Relaxed structures: P6222 NbSi2(10-11) on I41/a SrZnF4(112)

3 cells of NbSi2(10-11) on 2 of SrZnF4(112), with [1-10-1] along [1-31]; the film is strained by −1.3% and −3.4% in the plane and +0.9% along its normal. The learned potential PET-MAD placed the film on the substrate, for up to three pairs of terminations. DFT then relaxed up to 6 Å on each side of the interface, with the rest of the substrate held and the rest of the film rigid, and the same atoms of each slab alone.

The interface (96 F, 36 Nb, 72 Si, 24 Sr and 24 Zn atoms), relaxed in r2SCAN+rVV10:
252
Lattice="6.9337 7.6744 0 -6.9337 7.6744 0 0 0 46.08" pbc="T T F"
F 0.668 4.002 6.55
F 0.668 11.677 6.55
F -3.091 6.045 6.642
F 3.843 6.046 6.642
F -5.448 8.237 6.595
F 1.486 8.237 6.595
F -2.77 9.31 7.03
F 4.163 9.31 7.03
Sr -0.329 1.849 7.438
Sr 3.053 3.898 7.415
Zn -3.818 7.642 7.357
Zn 3.116 7.642 7.357
Sr -0.329 9.524 7.438
Sr 3.053 11.572 7.415
Zn -0.23 5.424 7.698
Zn -0.23 13.098 7.698
F -1.505 4.032 7.961
F -1.505 11.707 7.961
F -0.849 7.189 8.138
F 6.085 7.189 8.138
F 1.585 5.677 8.306
F 1.585 13.352 8.306
F 1.681 2.374 8.756
F 1.681 10.048 8.756
F -3.639 7.492 9.302
F 3.295 7.492 9.302
F -0.96 2.141 9.803
F -0.96 9.815 9.803
F -3.381 4.119 9.879
F 3.553 4.119 9.879
F -0.558 5.351 10.23
F -0.558 13.026 10.23
Zn -1.632 3.761 10.586
Sr -1.566 7.614 10.589
Sr 5.368 7.614 10.589
Zn -5.012 9.603 10.601
Zn 1.922 9.603 10.601
Zn -1.632 11.435 10.586
Sr -5.018 5.789 10.663
Sr 1.916 5.789 10.663
F -6.055 8.001 10.908
F 0.879 8.001 10.908
F 1.25 3.528 11.442
F -3.302 9.271 11.404
F 3.632 9.271 11.404
F 1.25 11.202 11.442
F -2.959 6.078 11.92
F 3.974 6.078 11.92
F -1.505 3.515 12.514
F -1.505 11.189 12.514
F 1.22 6.066 12.991
F -1.162 7.997 13.029
F 5.771 7.997 13.029
F 1.22 13.74 12.991
F -5.357 9.283 13.528
F 1.576 9.283 13.528
Sr 0.563 3.837 13.815
Zn -2.904 5.756 13.815
Zn 4.03 5.756 13.815
Zn -6.371 7.674 13.815
Zn 0.563 7.674 13.815
Sr -2.904 9.593 13.815
Sr 4.03 9.593 13.815
Sr 0.563 11.512 13.815
F 3.017 4.147 14.101
F 3.017 11.821 14.101
F -1.178 5.434 14.6
F -3.561 7.365 14.638
F 3.373 7.365 14.638
F -1.178 13.108 14.6
F -0.836 2.241 15.116
F -0.836 9.915 15.116
F -6.315 7.352 15.71
F 0.618 7.352 15.71
F 0.961 4.159 16.225
F -3.59 9.903 16.188
F 3.343 9.903 16.188
F 0.961 11.834 16.225
F -3.234 5.446 16.724
F 3.7 5.446 16.724
Zn -0.78 1.919 17.011
Zn 2.687 3.837 17.011
Sr -0.78 5.756 17.011
Sr -4.247 7.674 17.011
Sr 2.687 7.674 17.011
Zn -0.78 9.593 17.011
Zn 2.687 11.512 17.011
Sr -0.78 13.43 17.011
F -1.794 7.984 17.297
F 5.14 7.984 17.297
F 0.945 1.596 17.796
F -1.437 3.528 17.834
F 0.945 9.271 17.796
F -1.437 11.202 17.834
F 1.288 6.078 18.312
F 1.288 13.752 18.312
F 2.742 3.515 18.906
F 2.742 11.189 18.906
F -1.546 6.044 19.335
F 3.098 7.969 19.428
F -3.859 8.136 19.421
F -1.389 13.786 19.439
F -1.136 1.603 19.887
F -1.111 9.304 19.971
Zn -2.117 7.681 20.05
Sr -2.137 3.843 20.25
Zn 1.371 5.685 20.167
Sr 1.378 9.592 20.172
Sr -2.094 11.535 20.175
Zn 1.186 13.475 20.233
Sr 1.275 1.947 20.278
F 0.296 4.134 20.321
Zn 4.799 7.694 20.283
F 0.334 11.769 20.339
F 0.571 7.311 20.849
F -3.965 5.462 20.923
F 3.12 5.501 20.899
F -6.274 7.424 21.113
F 3.506 9.814 21.494
F -3.663 10.222 21.605
F -2.255 7.56 22.007
F 4.929 7.271 22.165
F -1.678 4.705 22.523
F 0.941 9.882 22.637
F -1.542 11.811 22.584
F 0.04 2.293 22.759
F 0.816 13.125 22.966
F 0.977 5.121 23.052
Zn -3.024 9.201 23.091
Sr 0.041 7.412 23.161
F 2.389 7.675 23.219
Sr 3.532 5.538 23.257
Sr -3.728 5.764 23.309
Zn 2.904 9.515 23.314
F -4.551 8.095 23.478
Sr 6.83 7.695 23.57
Zn 0.021 11.39 23.701
F -1.294 9.302 23.815
Zn -0.424 3.884 23.851
F 2.906 11.234 24.025
F -3.353 10.775 24.43
F -1.754 6.621 24.577
F 4.057 8.834 24.909
F 4.947 6.415 25.1
Si 1.98 5.216 25.855
Si -1.4 3.537 26.074
Si -3.949 10.874 26.05
Si 0.361 11.35 26.058
Si 0.978 13.796 26.198
Si -1.615 6.961 26.285
Si 4.204 9.09 26.626
Si -5.141 8.774 26.751
Si -0.416 8.984 26.811
Si 3.193 11.74 27.134
Nb 5.426 6.621 27.186
Si -1.627 11.654 27.324
Si 0.649 4.1 27.383
Nb 0.756 6.734 27.413
Nb -3.831 6.632 27.467
Nb -0.454 1.837 27.823
Nb -2.801 9.46 27.871
Nb 1.836 9.631 27.861
Si 3.162 7.427 28.334
Nb 3.039 4.82 28.44
Nb -1.587 4.89 28.43
Si -6.176 7.366 28.523
Nb 0.733 12.466 28.458
Si -1.487 7.415 28.699
Si 1.857 2.568 28.95
Si -0.476 10.264 29.024
Si 4.197 10.296 29.001
Si 5.295 8.053 29.586
Si -1.617 13.219 29.617
Si -3.962 5.525 29.715
Si 0.683 5.565 29.697
Si -3.967 8.068 29.672
Si 0.735 8.111 29.671
Si -0.442 3.386 30.266
Si 1.87 11.04 30.285
Si -2.764 11.059 30.291
Si 3.102 6.244 30.744
Nb 0.724 1.158 30.848
Si -1.532 6.236 30.849
Nb 3.067 8.825 30.828
Si 0.78 13.921 30.8
Nb -1.565 8.839 30.872
Nb -2.74 4.065 31.434
Nb 1.877 4.073 31.419
Nb -0.437 11.759 31.427
Nb -3.885 6.995 32.02
Nb 0.737 6.995 32.02
Nb 5.36 6.995 32.02
Si -1.524 1.896 32.07
Si -3.835 9.57 32.07
Si 0.787 9.57 32.07
Si -0.43 4.762 32.567
Si 4.192 4.762 32.567
Si 1.881 12.436 32.567
Si 0.689 2.584 33.184
Si -6.245 7.737 33.238
Si -1.622 7.737 33.238
Si 3 7.737 33.238
Si -1.622 10.258 33.184
Si 3.001 10.258 33.184
Si -2.741 5.558 33.853
Si 1.882 5.558 33.853
Si -0.429 13.233 33.853
Si -3.842 8.418 34.335
Si 0.78 8.418 34.335
Si 5.403 8.418 34.335
Nb -1.573 3.313 34.369
Nb -3.884 10.988 34.369
Nb 0.738 10.988 34.369
Nb -5.046 6.238 34.948
Nb -0.424 6.238 34.948
Nb 4.199 6.238 34.948
Nb 0.731 1.486 35.542
Nb -1.581 9.161 35.542
Nb 3.042 9.161 35.542
Si 0.789 4.066 35.604
Si -1.522 11.74 35.604
Si 3.1 11.74 35.604
Si -2.75 6.951 36.089
Si 1.872 6.951 36.089
Si -0.439 14.625 36.089
Si -1.638 2.257 36.738
Si -1.616 4.777 36.694
Si 3.006 4.777 36.694
Si -3.95 9.931 36.738
Si 0.673 9.931 36.738
Si 0.695 12.452 36.694
Si -5.068 7.733 37.425
Si -0.445 7.733 37.425
Si 4.177 7.733 37.425
Nb -3.884 5.483 37.871
Nb 0.738 5.483 37.871
Nb -1.573 13.157 37.871
Si 0.772 2.941 37.99
Si -1.539 10.615 37.99
Si 3.083 10.615 37.99
Nb -0.457 0.759 38.446
Nb -2.768 8.433 38.446
Nb 1.855 8.433 38.446
Nb -1.563 3.676 38.963
Nb 3.059 3.676 38.963
Nb 0.748 11.351 38.963
Si -1.595 6.232 39.06
Si 3.028 6.232 39.06
Si 0.717 13.906 39.06
Si -5.081 9.084 39.545
Si -0.459 9.084 39.545
Si 4.164 9.084 39.545

The strained slab of P6222 NbSi2(10-11) alone (36 Nb and 72 Si atoms), relaxed in r2SCAN+rVV10:
108
Lattice="6.9337 7.6744 0 -6.9337 7.6744 0 0 0 26.88" pbc="T T F"
Si -0.923 4.099 6.624
Si 3.7 4.099 6.624
Si 1.387 11.772 6.625
Si -1.602 6.364 6.756
Si 3.021 6.364 6.756
Si 0.709 14.037 6.756
Si -5.142 8.815 7.376
Si -0.519 8.815 7.376
Si 4.103 8.815 7.376
Si 0.9 4.088 8.022
Nb -3.901 6.614 7.964
Nb 0.721 6.614 7.964
Nb 5.344 6.614 7.964
Si -1.411 11.763 8.022
Si 3.211 11.763 8.022
Nb -0.464 1.955 8.426
Nb -2.776 9.63 8.426
Nb 1.847 9.63 8.426
Si -6.189 7.438 9.125
Si -1.567 7.438 9.125
Si 3.056 7.438 9.125
Nb -1.577 4.868 9.174
Nb 3.046 4.868 9.174
Nb 0.735 12.542 9.174
Si 1.876 2.583 9.599
Si -0.435 10.257 9.599
Si 4.188 10.257 9.599
Si -3.931 8.096 10.224
Si 0.691 8.096 10.224
Si 5.314 8.096 10.224
Si -3.94 5.581 10.329
Si 0.683 5.581 10.329
Si -1.629 13.255 10.329
Si -0.423 3.394 10.911
Si -2.734 11.069 10.911
Si 1.888 11.069 10.911
Si -1.517 6.275 11.432
Si 3.105 6.275 11.432
Si 0.794 13.949 11.432
Nb 0.746 1.182 11.479
Nb -1.565 8.856 11.479
Nb 3.057 8.856 11.479
Nb -2.734 4.099 12.066
Nb 1.888 4.099 12.066
Nb -0.423 11.773 12.066
Nb -3.876 7.028 12.649
Nb 0.746 7.028 12.649
Nb 5.369 7.028 12.649
Si -1.515 1.93 12.699
Si -3.826 9.604 12.699
Si 0.796 9.604 12.699
Si -0.421 4.796 13.197
Si 4.201 4.796 13.197
Si 1.89 12.47 13.197
Si 0.699 2.618 13.813
Si -1.613 10.292 13.813
Si 3.01 10.292 13.813
Si -6.236 7.771 13.867
Si -1.613 7.771 13.867
Si 3.009 7.771 13.867
Si -2.732 5.592 14.483
Si 1.891 5.592 14.483
Si -0.42 13.267 14.483
Nb -1.564 3.347 14.999
Si -3.833 8.451 14.965
Si 0.789 8.451 14.965
Si 5.412 8.451 14.965
Nb -3.875 11.022 14.999
Nb 0.747 11.022 14.999
Nb -5.037 6.272 15.578
Nb -0.415 6.272 15.578
Nb 4.208 6.272 15.578
Nb 0.74 1.52 16.172
Si 0.798 4.099 16.233
Nb -1.572 9.194 16.172
Nb 3.051 9.194 16.172
Si -1.513 11.774 16.233
Si 3.109 11.774 16.233
Si -2.741 6.985 16.718
Si 1.882 6.985 16.718
Si -0.43 14.659 16.718
Si -1.607 4.811 17.323
Si 3.016 4.811 17.323
Si 0.704 12.486 17.323
Si -1.629 2.291 17.367
Si -3.94 9.965 17.367
Si 0.682 9.965 17.367
Si -5.059 7.767 18.054
Si -0.436 7.767 18.054
Si 4.186 7.767 18.054
Nb -3.875 5.517 18.5
Nb 0.747 5.517 18.5
Nb -1.564 13.191 18.5
Si 0.781 2.974 18.619
Si -1.53 10.649 18.619
Si 3.093 10.649 18.619
Nb -0.447 0.793 19.076
Nb -2.759 8.467 19.076
Nb 1.864 8.467 19.076
Nb -1.554 3.71 19.593
Nb 3.069 3.71 19.593
Nb 0.757 11.385 19.593
Si -1.585 6.266 19.689
Si 3.037 6.266 19.689
Si 0.726 13.94 19.689
Si -5.072 9.118 20.175
Si -0.45 9.118 20.175
Si 4.173 9.118 20.175
